Relaxed structures from a DFT study of an adlayer of TaCp on Si-terminated TaSi2(10-12)

They can include metastable forms and reference structures, such as a clean host or a free molecule. Learned potentials proposed many of the starting structures, and made any amorphous part.

A slab (C20H20Si80Ta40), relaxed in rev-vdW-DF2 with the first 60 atoms held:
160
Lattice="14.3049 0 0 -1.4219 14.2341 0 0 0 27.5" pbc="T T F"
Si 10.787 1.638 6
Si 6.519 2.264 6.038
Si -0.297 5.197 6
Si 9.74 5.822 6.038
Si 2.923 8.755 6
Si 12.961 9.381 6.038
Si 6.144 12.314 6
Si 1.877 12.939 6.038
Si 13.721 0.529 6.488
Si 2.636 4.087 6.488
Si 5.857 7.646 6.488
Si 9.078 11.204 6.488
Ta 8.317 0.564 6.88
Si 4.068 1.101 6.86
Ta 11.538 4.123 6.88
Si 7.289 4.66 6.86
Ta 0.454 7.681 6.88
Si 10.509 8.218 6.86
Ta 3.675 11.24 6.88
Si -0.575 11.777 6.86
Ta 0.257 3.004 7.31
Ta 3.478 6.563 7.31
Ta 6.698 10.121 7.31
Ta 9.919 13.68 7.31
Ta 1.67 0.107 7.74
Ta 4.891 3.665 7.74
Ta 8.112 7.224 7.74
Ta 11.332 10.782 7.74
Si 9.069 3.049 7.759
Si 12.289 6.607 7.759
Si 1.205 10.166 7.759
Si 4.426 13.724 7.759
Si 12.182 1.921 8.132
Si 1.098 5.48 8.132
Si 4.319 9.038 8.132
Si 7.539 12.597 8.132
Si 6.761 2.045 8.581
Si 2.493 2.671 8.62
Si 9.981 5.604 8.581
Si 5.714 6.229 8.62
Si 13.202 9.162 8.581
Si 8.935 9.788 8.62
Si 2.118 12.721 8.581
Si 12.156 13.346 8.62
Si 9.695 0.936 9.069
Si 12.915 4.494 9.069
Si 1.831 8.053 9.069
Si 5.052 11.611 9.069
Si 0.042 1.508 9.442
Si 3.263 5.067 9.442
Si 6.483 8.625 9.442
Si 9.704 12.184 9.442
Ta 4.291 0.971 9.461
Ta 7.512 4.53 9.461
Ta 10.733 8.088 9.461
Ta -0.351 11.647 9.461
Ta 10.536 3.411 9.891
Ta -0.548 6.97 9.891
Ta 2.672 10.528 9.891
Ta 5.893 14.087 9.891
Ta 11.947 0.496 10.319
Si 5.04 3.438 10.323
Ta 0.848 4.044 10.288
Si 8.274 7.001 10.3
Si 11.491 10.562 10.314
Ta 7.315 11.173 10.301
Si 0.404 14.12 10.323
Ta 4.084 7.639 10.362
Si 8.168 2.319 10.72
Si 11.369 5.884 10.712
Si 0.322 9.447 10.738
Si 3.516 12.999 10.709
Si 4.916 10.185 11.13
Si 12.769 3.055 11.212
Si 5.942 6.006 11.173
Si 1.708 6.671 11.197
Si 9.181 9.578 11.219
Si 12.37 13.125 11.249
Si 8.136 13.738 11.216
Si 2.726 2.462 11.282
Si 5.637 1.364 11.746
Si 8.825 4.927 11.748
Si 12.096 8.47 11.729
Si 0.977 12.036 11.74
Ta 0.306 1.421 12.033
Si 10.324 1.875 11.994
Ta 3.486 4.947 11.95
Si 13.53 5.431 11.983
Ta 6.774 8.549 11.972
Ta 9.964 12.084 12.029
Si 5.706 12.557 11.995
Si 2.533 9.009 12.241
Ta 3.308 0.242 12.434
Ta 6.521 3.795 12.448
Ta 9.718 7.356 12.412
Ta 12.962 10.899 12.407
Ta 11.086 4.431 12.835
Ta 3.259 11.58 12.83
Ta 7.908 0.855 12.861
Si 1.047 3.881 12.937
Ta 0.054 7.941 12.852
Si 12.242 0.417 12.991
Si 7.593 10.998 12.971
Si 4.542 7.451 13.08
Si 10.525 9.816 13.25
Si 7.137 6.298 13.274
Si -0.555 13.371 13.257
Si 4.144 2.746 13.366
Si 5.084 9.904 13.499
Si 1.927 6.102 13.639
Si 0.994 10.394 13.636
Si 12.957 2.918 13.744
Si 8.733 3.263 13.679
Si 11.88 6.842 13.65
Si 8.257 13.423 13.703
Si 4.118 13.923 13.726
Ta 4.815 5.158 14.386
Ta 10.605 1.785 14.566
Ta -0.462 5.51 14.559
Ta 5.901 12.256 14.576
H 7.502 5.44 16.07
H 4.841 9.644 16.107
H 7.525 10.037 16.106
H 6.264 3.046 16.178
C 6.441 5.278 16.244
C 5.795 4.018 16.307
C 5.353 10.585 16.291
C 6.765 10.785 16.322
H 9.816 13.552 16.324
C 5.466 6.3 16.444
H 1.394 7.251 16.412
H 8.703 0.333 16.473
C 10.954 0.358 16.463
C 0.597 6.52 16.523
H 5.66 7.369 16.465
C 9.626 0.883 16.573
C 11.863 1.445 16.586
H 12.947 1.36 16.568
C 4.404 4.252 16.551
H 1.673 4.541 16.582
C 0.743 5.1 16.596
C 4.208 5.665 16.645
C 13.524 6.827 16.599
H 13.091 7.823 16.559
C 4.715 11.813 16.628
H 3.652 3.478 16.687
C 13.75 4.533 16.735
C 12.801 5.604 16.721
H 3.644 11.98 16.691
C 7.004 12.128 16.723
C 9.718 2.28 16.772
C 11.092 2.635 16.766
H 11.721 5.539 16.818
H 8.883 2.965 16.894
H 13.552 3.479 16.884
H 11.469 3.635 16.904
H 3.276 6.173 16.867
H 7.982 12.553 16.913
C 5.74 12.767 16.91
H 5.565 13.784 17.251

A slab (C20H20Si80Ta40), relaxed in rev-vdW-DF2 with the first 60 atoms held:
160
Lattice="14.3049 0 0 -1.4219 14.2341 0 0 0 27.5" pbc="T T F"
Si 10.787 1.638 6
Si 6.519 2.264 6.038
Si -0.297 5.197 6
Si 9.74 5.822 6.038
Si 2.923 8.755 6
Si 12.961 9.381 6.038
Si 6.144 12.314 6
Si 1.877 12.939 6.038
Si 13.721 0.529 6.488
Si 2.636 4.087 6.488
Si 5.857 7.646 6.488
Si 9.078 11.204 6.488
Ta 8.317 0.564 6.88
Si 4.068 1.101 6.86
Ta 11.538 4.123 6.88
Si 7.289 4.66 6.86
Ta 0.454 7.681 6.88
Si 10.509 8.218 6.86
Ta 3.675 11.24 6.88
Si -0.575 11.777 6.86
Ta 0.257 3.004 7.31
Ta 3.478 6.563 7.31
Ta 6.698 10.121 7.31
Ta 9.919 13.68 7.31
Ta 1.67 0.107 7.74
Ta 4.891 3.665 7.74
Ta 8.112 7.224 7.74
Ta 11.332 10.782 7.74
Si 9.069 3.049 7.759
Si 12.289 6.607 7.759
Si 1.205 10.166 7.759
Si 4.426 13.724 7.759
Si 12.182 1.921 8.132
Si 1.098 5.48 8.132
Si 4.319 9.038 8.132
Si 7.539 12.597 8.132
Si 6.761 2.045 8.581
Si 2.493 2.671 8.62
Si 9.981 5.604 8.581
Si 5.714 6.229 8.62
Si 13.202 9.162 8.581
Si 8.935 9.788 8.62
Si 2.118 12.721 8.581
Si 12.156 13.346 8.62
Si 9.695 0.936 9.069
Si 12.915 4.494 9.069
Si 1.831 8.053 9.069
Si 5.052 11.611 9.069
Si 0.042 1.508 9.442
Si 3.263 5.067 9.442
Si 6.483 8.625 9.442
Si 9.704 12.184 9.442
Ta 4.291 0.971 9.461
Ta 7.512 4.53 9.461
Ta 10.733 8.088 9.461
Ta -0.351 11.647 9.461
Ta 10.536 3.411 9.891
Ta -0.548 6.97 9.891
Ta 2.672 10.528 9.891
Ta 5.893 14.087 9.891
Ta 11.945 0.487 10.276
Si 5.059 3.445 10.309
Si 8.261 7.01 10.326
Ta 4.082 7.604 10.275
Si 11.501 10.562 10.309
Si 0.397 14.126 10.326
Ta 0.863 4.084 10.365
Ta 7.304 11.201 10.365
Si 8.146 2.321 10.704
Si 11.419 5.88 10.733
Si 0.283 9.438 10.704
Si 3.555 12.997 10.733
Si 2.708 2.448 11.201
Si 12.785 3.124 11.216
Si 1.682 6.625 11.155
Si 9.149 9.566 11.202
Si 4.922 10.241 11.216
Si 8.123 13.742 11.155
Si 5.965 6.034 11.278
Si 12.407 13.151 11.277
Si 8.874 4.928 11.743
Si 1.011 12.045 11.742
Si 5.594 1.372 11.787
Si 12.036 8.489 11.787
Ta 0.243 1.394 11.967
Si 10.335 1.882 11.973
Ta 3.548 4.997 11.984
Ta 6.684 8.512 11.968
Si 2.472 8.999 11.973
Ta 9.989 12.116 11.985
Si 13.613 5.457 12.246
Si 5.749 12.574 12.246
Ta 3.312 0.219 12.434
Ta 6.51 3.805 12.43
Ta 9.754 7.336 12.434
Ta 12.952 10.922 12.43
Ta 7.892 0.918 12.847
Ta 0.029 8.035 12.847
Si 12.132 0.307 12.918
Ta 11.136 4.392 12.864
Si 4.268 7.423 12.917
Ta 3.273 11.509 12.864
Si 1.302 3.928 13.078
Si 7.743 11.046 13.077
Si 3.95 2.731 13.279
Si 10.394 9.848 13.278
Si 7.38 6.31 13.372
Si -0.483 13.426 13.371
Si 1.907 6.407 13.573
Si 8.349 13.525 13.573
Si 12.929 2.529 13.68
Si 8.707 3.298 13.67
Si 12.102 6.8 13.652
Si 5.063 9.644 13.681
Si 0.843 10.416 13.67
Si 4.239 13.918 13.652
Ta 1.627 1.634 14.36
Ta 8.073 8.754 14.359
Ta 10.54 1.762 14.555
Ta 2.675 8.877 14.555
H 4.162 2.288 16.162
H 10.636 9.315 16.154
C 2.645 0.654 16.331
C 3.122 1.992 16.277
H 9.617 6.827 16.271
C 9.05 7.75 16.342
C 9.584 9.065 16.275
H 1.829 13.99 16.254
C 2.015 2.877 16.416
H 2.054 3.963 16.419
H 2.707 6.353 16.397
C 8.515 9.998 16.402
H 8.603 11.081 16.393
H 8.983 13.487 16.417
C 10.469 0.335 16.489
C 1.226 0.706 16.514
H 12.679 0.68 16.523
C 2.69 7.437 16.479
H 4.867 7.942 16.534
C 7.633 7.865 16.521
H 8.315 0.975 16.573
C 11.675 1.09 16.563
C 9.368 1.24 16.6
C 0.842 2.081 16.572
H 6.945 7.033 16.641
H 0.493 7.92 16.555
C 1.525 8.26 16.593
C 3.836 8.278 16.565
C 7.309 9.257 16.566
H -0.851 14.08 16.627
H -0.161 2.466 16.729
C 11.318 2.464 16.73
C 3.38 9.623 16.737
H 6.323 9.688 16.715
C 9.899 2.551 16.76
H 12.001 3.306 16.814
C 1.958 9.604 16.761
H 4.002 10.509 16.828
H 9.321 3.463 16.874
H 1.312 10.471 16.874

A slab (C25H25Si80Ta41), relaxed in rev-vdW-DF2 with the first 60 atoms held:
171
Lattice="14.3049 0 0 -1.4219 14.2341 0 0 0 27.5" pbc="T T F"
Si 10.787 1.638 6
Si 6.519 2.264 6.038
Si -0.297 5.197 6
Si 9.74 5.822 6.038
Si 2.923 8.755 6
Si 12.961 9.381 6.038
Si 6.144 12.314 6
Si 1.877 12.939 6.038
Si 13.721 0.529 6.488
Si 2.636 4.087 6.488
Si 5.857 7.646 6.488
Si 9.078 11.204 6.488
Ta 8.317 0.564 6.88
Si 4.068 1.101 6.86
Ta 11.538 4.123 6.88
Si 7.289 4.66 6.86
Ta 0.454 7.681 6.88
Si 10.509 8.218 6.86
Ta 3.675 11.24 6.88
Si -0.575 11.777 6.86
Ta 0.257 3.004 7.31
Ta 3.478 6.563 7.31
Ta 6.698 10.121 7.31
Ta 9.919 13.68 7.31
Ta 1.67 0.107 7.74
Ta 4.891 3.665 7.74
Ta 8.112 7.224 7.74
Ta 11.332 10.782 7.74
Si 9.069 3.049 7.759
Si 12.289 6.607 7.759
Si 1.205 10.166 7.759
Si 4.426 13.724 7.759
Si 12.182 1.921 8.132
Si 1.098 5.48 8.132
Si 4.319 9.038 8.132
Si 7.539 12.597 8.132
Si 6.761 2.045 8.581
Si 2.493 2.671 8.62
Si 9.981 5.604 8.581
Si 5.714 6.229 8.62
Si 13.202 9.162 8.581
Si 8.935 9.788 8.62
Si 2.118 12.721 8.581
Si 12.156 13.346 8.62
Si 9.695 0.936 9.069
Si 12.915 4.494 9.069
Si 1.831 8.053 9.069
Si 5.052 11.611 9.069
Si 0.042 1.508 9.442
Si 3.263 5.067 9.442
Si 6.483 8.625 9.442
Si 9.704 12.184 9.442
Ta 4.291 0.971 9.461
Ta 7.512 4.53 9.461
Ta 10.733 8.088 9.461
Ta -0.351 11.647 9.461
Ta 10.536 3.411 9.891
Ta -0.548 6.97 9.891
Ta 2.672 10.528 9.891
Ta 5.893 14.087 9.891
Ta 11.929 0.48 10.289
Si 5.053 3.45 10.298
Si 8.255 6.997 10.299
Ta 4.085 7.612 10.295
Si 11.509 10.582 10.349
Ta 7.294 11.173 10.338
Si 0.396 14.118 10.316
Ta 0.864 4.083 10.363
Si 8.152 2.324 10.714
Si 11.417 5.863 10.748
Si 0.308 9.437 10.715
Si 3.513 13.005 10.707
Si 1.69 6.628 11.139
Si 9.21 9.579 11.07
Si 2.726 2.46 11.165
Si 12.794 3.095 11.2
Si 5.963 6.037 11.228
Si 4.92 10.159 11.226
Si 8.141 13.711 11.222
Si 12.392 13.158 11.273
Si 12.083 8.495 11.647
Si 5.604 1.381 11.734
Si 8.88 4.899 11.728
Si 1.011 12.063 11.731
Ta 0.282 1.393 11.943
Si 10.307 1.843 11.981
Ta 3.56 5 11.969
Si 2.489 8.99 12.007
Ta 9.985 12.046 12.046
Si 5.63 12.583 11.985
Ta 6.811 8.53 12.06
Si 13.615 5.471 12.241
Ta 3.288 0.257 12.435
Ta 6.494 3.802 12.409
Ta 9.718 7.316 12.384
Ta 13.029 10.941 12.442
Ta 7.859 0.855 12.824
Ta 3.268 11.537 12.842
Si 12.133 0.263 12.95
Ta 11.143 4.345 12.864
Ta 0.029 8.036 12.862
Si 4.407 7.458 12.965
Si 7.507 11.137 13.044
Si 1.325 3.902 13.085
Si 3.897 2.749 13.279
Si 7.309 6.224 13.272
Si 9.304 9.669 13.421
Si -0.485 13.424 13.366
Si 1.874 6.359 13.506
Si 13.011 2.494 13.641
Si 8.656 3.258 13.652
Si 11.953 6.688 13.708
Si 5.064 9.926 13.74
Si 0.978 10.376 13.727
Si 4.051 13.975 13.654
Si 8.294 13.575 13.767
Ta 11.66 9.185 14.207
Ta 1.578 1.612 14.398
Ta 10.618 1.911 14.559
Ta 2.724 8.672 14.602
Ta 5.887 12.504 14.578
H 10.978 11.83 15.748
H 3.343 5.835 15.823
H -0.765 11.054 15.887
C 11.325 10.83 15.999
H 4.256 2.025 16.067
C 12.679 10.413 16.055
C 3.205 1.805 16.244
C 3.109 6.84 16.168
H 1.723 13.8 16.164
C 2.625 0.511 16.301
H 5.143 7.747 16.341
C 12.702 9.018 16.349
C 10.501 9.7 16.286
H 12.481 3.653 16.393
H 0.874 6.815 16.366
C 4.065 7.855 16.443
H 9.416 9.696 16.359
H 3.599 11.611 16.392
H 12.812 0.945 16.513
C 2.181 2.772 16.466
C 11.7 2.908 16.517
H 2.309 3.85 16.499
C 1.81 7.358 16.475
H -0.72 8.401 16.464
C 11.349 8.576 16.496
H 5.838 10.028 16.454
C 5.802 11.111 16.517
C 4.625 11.934 16.53
C 1.227 0.67 16.564
C 11.874 1.489 16.562
C 10.318 3.185 16.629
H 9.862 4.171 16.608
C 10.592 0.895 16.72
C 9.62 1.948 16.745
C 0.961 2.071 16.673
H 11.024 7.57 16.747
H 7.972 11.644 16.722
C 6.934 11.962 16.666
C 5.037 13.278 16.717
H -0.905 14.094 16.707
C 6.451 13.3 16.786
H 4.383 14.144 16.788
H 9.001 14.065 16.847
H 8.544 1.861 16.86
H 0.009 2.528 16.916
C 1.966 8.688 16.935
C 3.356 8.996 16.923
H 7.043 14.182 16.946
H 1.175 9.358 17.261
H 3.796 9.898 17.318

A slab (C25H25Si80Ta41), relaxed in rev-vdW-DF2 with the first 60 atoms held:
171
Lattice="14.3049 0 0 -1.4219 14.2341 0 0 0 27.5" pbc="T T F"
Si 10.787 1.638 6
Si 6.519 2.264 6.038
Si -0.297 5.197 6
Si 9.74 5.822 6.038
Si 2.923 8.755 6
Si 12.961 9.381 6.038
Si 6.144 12.314 6
Si 1.877 12.939 6.038
Si 13.721 0.529 6.488
Si 2.636 4.087 6.488
Si 5.857 7.646 6.488
Si 9.078 11.204 6.488
Ta 8.317 0.564 6.88
Si 4.068 1.101 6.86
Ta 11.538 4.123 6.88
Si 7.289 4.66 6.86
Ta 0.454 7.681 6.88
Si 10.509 8.218 6.86
Ta 3.675 11.24 6.88
Si -0.575 11.777 6.86
Ta 0.257 3.004 7.31
Ta 3.478 6.563 7.31
Ta 6.698 10.121 7.31
Ta 9.919 13.68 7.31
Ta 1.67 0.107 7.74
Ta 4.891 3.665 7.74
Ta 8.112 7.224 7.74
Ta 11.332 10.782 7.74
Si 9.069 3.049 7.759
Si 12.289 6.607 7.759
Si 1.205 10.166 7.759
Si 4.426 13.724 7.759
Si 12.182 1.921 8.132
Si 1.098 5.48 8.132
Si 4.319 9.038 8.132
Si 7.539 12.597 8.132
Si 6.761 2.045 8.581
Si 2.493 2.671 8.62
Si 9.981 5.604 8.581
Si 5.714 6.229 8.62
Si 13.202 9.162 8.581
Si 8.935 9.788 8.62
Si 2.118 12.721 8.581
Si 12.156 13.346 8.62
Si 9.695 0.936 9.069
Si 12.915 4.494 9.069
Si 1.831 8.053 9.069
Si 5.052 11.611 9.069
Si 0.042 1.508 9.442
Si 3.263 5.067 9.442
Si 6.483 8.625 9.442
Si 9.704 12.184 9.442
Ta 4.291 0.971 9.461
Ta 7.512 4.53 9.461
Ta 10.733 8.088 9.461
Ta -0.351 11.647 9.461
Ta 10.536 3.411 9.891
Ta -0.548 6.97 9.891
Ta 2.672 10.528 9.891
Ta 5.893 14.087 9.891
Ta 11.937 0.498 10.336
Si 5.041 3.443 10.309
Ta 0.842 4.039 10.294
Si 8.269 7.008 10.301
Si 11.478 10.557 10.298
Ta 7.306 11.171 10.296
Si 0.427 14.143 10.348
Ta 4.083 7.635 10.356
Si 8.151 2.329 10.707
Si 11.374 5.885 10.717
Si 3.527 12.997 10.715
Si 0.33 9.421 10.751
Si 5.955 6.011 11.148
Si 4.916 10.181 11.136
Si 12.429 13.138 11.068
Si 12.78 3.042 11.218
Si 1.719 6.637 11.246
Si 9.179 9.596 11.229
Si 8.142 13.719 11.227
Si 2.732 2.487 11.279
Si 0.997 12.055 11.649
Si 5.647 1.389 11.74
Si 8.833 4.936 11.729
Si 12.103 8.46 11.727
Ta 3.534 4.955 11.908
Ta 0.324 1.382 12.04
Si 10.268 1.913 11.985
Si 13.534 5.401 11.989
Ta 6.775 8.547 11.982
Si 5.71 12.55 12
Ta 10.03 12.09 12.061
Si 2.526 9.034 12.224
Ta 3.359 0.266 12.447
Ta 6.514 3.813 12.414
Ta 9.714 7.367 12.403
Ta 12.933 10.881 12.387
Ta 7.911 0.868 12.841
Ta 11.078 4.412 12.831
Ta 0.059 7.889 12.865
Ta 3.249 11.594 12.858
Si 12.155 0.46 13.033
Si 1.036 3.841 12.951
Si 7.628 11.013 12.963
Si 4.532 7.444 13.08
Si 7.017 6.281 13.309
Si 10.528 9.781 13.27
Si 4.189 2.769 13.362
Si 12.556 13.246 13.414
Si 5.092 9.918 13.508
Si 11.876 6.825 13.63
Si 12.963 2.916 13.749
Si 8.676 3.306 13.688
Si 0.865 10.226 13.704
Si 8.29 13.494 13.737
Si 4.197 13.938 13.72
Si 2.049 5.947 13.803
Ta 0.593 12.717 14.217
Ta 4.649 5.216 14.474
Ta 10.57 1.859 14.572
Ta -0.447 5.535 14.572
Ta 5.961 12.24 14.587
H 2.246 1.187 15.717
H 7.82 10.088 15.929
C 2.156 0.134 15.971
H 7.382 5.518 16.058
H 5.172 9.529 16.094
H 2.868 13.716 16.122
H 12.818 14.055 16.135
H 6.187 3.101 16.161
C 7.033 10.783 16.217
C 1.813 13.465 16.192
C -0.482 13.641 16.164
C 5.709 4.061 16.336
C 6.33 5.334 16.265
C 5.636 10.496 16.272
H 1.407 7.296 16.404
H 13.118 7.958 16.448
H 9.88 13.726 16.432
H 8.711 0.37 16.494
C 10.957 0.519 16.525
C 5.344 6.331 16.53
C 0.582 6.6 16.529
C 13.519 6.953 16.548
C 1.273 12.189 16.503
C -0.146 12.29 16.478
C 9.601 0.974 16.591
H 12.886 1.641 16.637
C 11.8 1.661 16.623
H 5.522 7.402 16.57
C 9.61 2.381 16.733
C 10.964 2.814 16.737
C 4.33 4.265 16.652
H 1.591 4.595 16.709
C 0.679 5.181 16.672
C 12.752 5.759 16.697
H 1.83 11.278 16.702
H -0.85 11.481 16.66
C 4.953 11.67 16.701
C 7.216 12.125 16.652
H 8.736 3.021 16.819
H 3.598 3.475 16.808
H 11.284 3.84 16.839
C 13.664 4.662 16.791
C 4.112 5.67 16.785
H 11.668 5.732 16.765
H 8.176 12.602 16.796
H 3.888 11.763 16.873
C 5.934 12.677 16.949
H 13.424 3.625 16.985
H 3.187 6.153 17.075
H 5.723 13.667 17.344

A slab (C25H25Si80Ta41), relaxed in rev-vdW-DF2 with the first 60 atoms held:
171
Lattice="14.3049 0 0 -1.4219 14.2341 0 0 0 27.5" pbc="T T F"
Si 10.787 1.638 6
Si 6.519 2.264 6.038
Si -0.297 5.197 6
Si 9.74 5.822 6.038
Si 2.923 8.755 6
Si 12.961 9.381 6.038
Si 6.144 12.314 6
Si 1.877 12.939 6.038
Si 13.721 0.529 6.488
Si 2.636 4.087 6.488
Si 5.857 7.646 6.488
Si 9.078 11.204 6.488
Ta 8.317 0.564 6.88
Si 4.068 1.101 6.86
Ta 11.538 4.123 6.88
Si 7.289 4.66 6.86
Ta 0.454 7.681 6.88
Si 10.509 8.218 6.86
Ta 3.675 11.24 6.88
Si -0.575 11.777 6.86
Ta 0.257 3.004 7.31
Ta 3.478 6.563 7.31
Ta 6.698 10.121 7.31
Ta 9.919 13.68 7.31
Ta 1.67 0.107 7.74
Ta 4.891 3.665 7.74
Ta 8.112 7.224 7.74
Ta 11.332 10.782 7.74
Si 9.069 3.049 7.759
Si 12.289 6.607 7.759
Si 1.205 10.166 7.759
Si 4.426 13.724 7.759
Si 12.182 1.921 8.132
Si 1.098 5.48 8.132
Si 4.319 9.038 8.132
Si 7.539 12.597 8.132
Si 6.761 2.045 8.581
Si 2.493 2.671 8.62
Si 9.981 5.604 8.581
Si 5.714 6.229 8.62
Si 13.202 9.162 8.581
Si 8.935 9.788 8.62
Si 2.118 12.721 8.581
Si 12.156 13.346 8.62
Si 9.695 0.936 9.069
Si 12.915 4.494 9.069
Si 1.831 8.053 9.069
Si 5.052 11.611 9.069
Si 0.042 1.508 9.442
Si 3.263 5.067 9.442
Si 6.483 8.625 9.442
Si 9.704 12.184 9.442
Ta 4.291 0.971 9.461
Ta 7.512 4.53 9.461
Ta 10.733 8.088 9.461
Ta -0.351 11.647 9.461
Ta 10.536 3.411 9.891
Ta -0.548 6.97 9.891
Ta 2.672 10.528 9.891
Ta 5.893 14.087 9.891
Ta 11.937 0.497 10.335
Si 5.039 3.442 10.316
Ta 0.844 4.039 10.291
Si 8.273 7.007 10.298
Si 11.476 10.556 10.299
Ta 7.306 11.17 10.293
Si 0.425 14.14 10.347
Ta 4.084 7.64 10.364
Si 8.156 2.33 10.707
Si 11.371 5.882 10.715
Si 0.332 9.422 10.747
Si 3.527 12.996 10.714
Si 4.912 10.184 11.139
Si 12.43 13.136 11.067
Si 12.782 3.037 11.22
Si 5.947 6.018 11.169
Si 1.71 6.654 11.202
Si 9.182 9.595 11.228
Si 8.142 13.716 11.229
Si 2.728 2.481 11.27
Si 5.653 1.383 11.731
Si 8.823 4.938 11.74
Si 12.1 8.459 11.723
Si 0.996 12.053 11.65
Ta 3.5 4.949 11.945
Ta 0.324 1.375 12.042
Si 10.272 1.907 11.986
Si 13.528 5.4 11.985
Ta 6.778 8.556 11.973
Si 5.71 12.547 12
Ta 10.032 12.088 12.06
Si 2.531 9.028 12.239
Ta 3.363 0.265 12.445
Ta 6.513 3.811 12.436
Ta 9.711 7.362 12.407
Ta 12.936 10.876 12.387
Ta 7.912 0.861 12.839
Ta 11.077 4.411 12.824
Ta 0.056 7.901 12.862
Ta 3.249 11.594 12.857
Si 12.155 0.459 13.03
Si 1.044 3.816 12.957
Si 7.633 11.015 12.961
Si 4.548 7.457 13.087
Si 7.118 6.305 13.287
Si 10.53 9.782 13.271
Si 4.164 2.741 13.357
Si 12.544 13.238 13.413
Si 5.088 9.915 13.512
Si 1.923 6.032 13.646
Si 11.869 6.818 13.638
Si 8.696 3.286 13.67
Si 0.871 10.24 13.701
Si 8.29 13.49 13.746
Si 4.199 13.936 13.723
Si 12.948 2.912 13.762
Ta 0.584 12.733 14.215
Ta 4.804 5.151 14.396
Ta 10.565 1.834 14.576
Ta -0.473 5.507 14.573
Ta 5.958 12.231 14.587
H 2.233 1.214 15.694
H 7.813 10.08 15.936
C 2.142 0.164 15.958
H 7.489 5.363 16.081
H 5.165 9.523 16.104
H 2.853 13.742 16.122
H 12.803 14.09 16.115
H 6.21 2.987 16.156
C 7.026 10.776 16.222
C 1.796 13.494 16.189
C -0.499 13.674 16.151
C 5.758 3.965 16.302
C 6.425 5.215 16.257
C 5.63 10.491 16.277
H 1.454 7.248 16.353
H 13.18 7.951 16.448
H 8.731 0.352 16.534
C 10.976 0.522 16.543
C 4.371 4.22 16.549
C 5.468 6.25 16.474
C 0.622 6.564 16.5
C 13.566 6.94 16.546
H 5.682 7.314 16.513
C 1.252 12.221 16.506
C -0.166 12.324 16.476
H 9.906 13.73 16.464
C 9.617 0.965 16.613
C 11.809 1.673 16.621
H 12.896 1.663 16.627
C 0.7 5.145 16.648
C 9.613 2.374 16.736
C 10.963 2.821 16.724
H 3.606 3.458 16.677
H 1.604 4.545 16.673
C 4.199 5.635 16.665
C 12.784 5.761 16.727
H 1.808 11.311 16.715
H -0.872 11.518 16.66
C 4.948 11.668 16.702
C 7.212 12.12 16.653
H 8.733 3.005 16.819
H 11.275 3.852 16.795
C 13.68 4.65 16.807
H 11.702 5.751 16.831
H 8.174 12.595 16.792
H 3.275 6.154 16.896
H 3.882 11.764 16.87
C 5.93 12.675 16.946
H 13.425 3.621 17.021
H 5.719 13.666 17.337
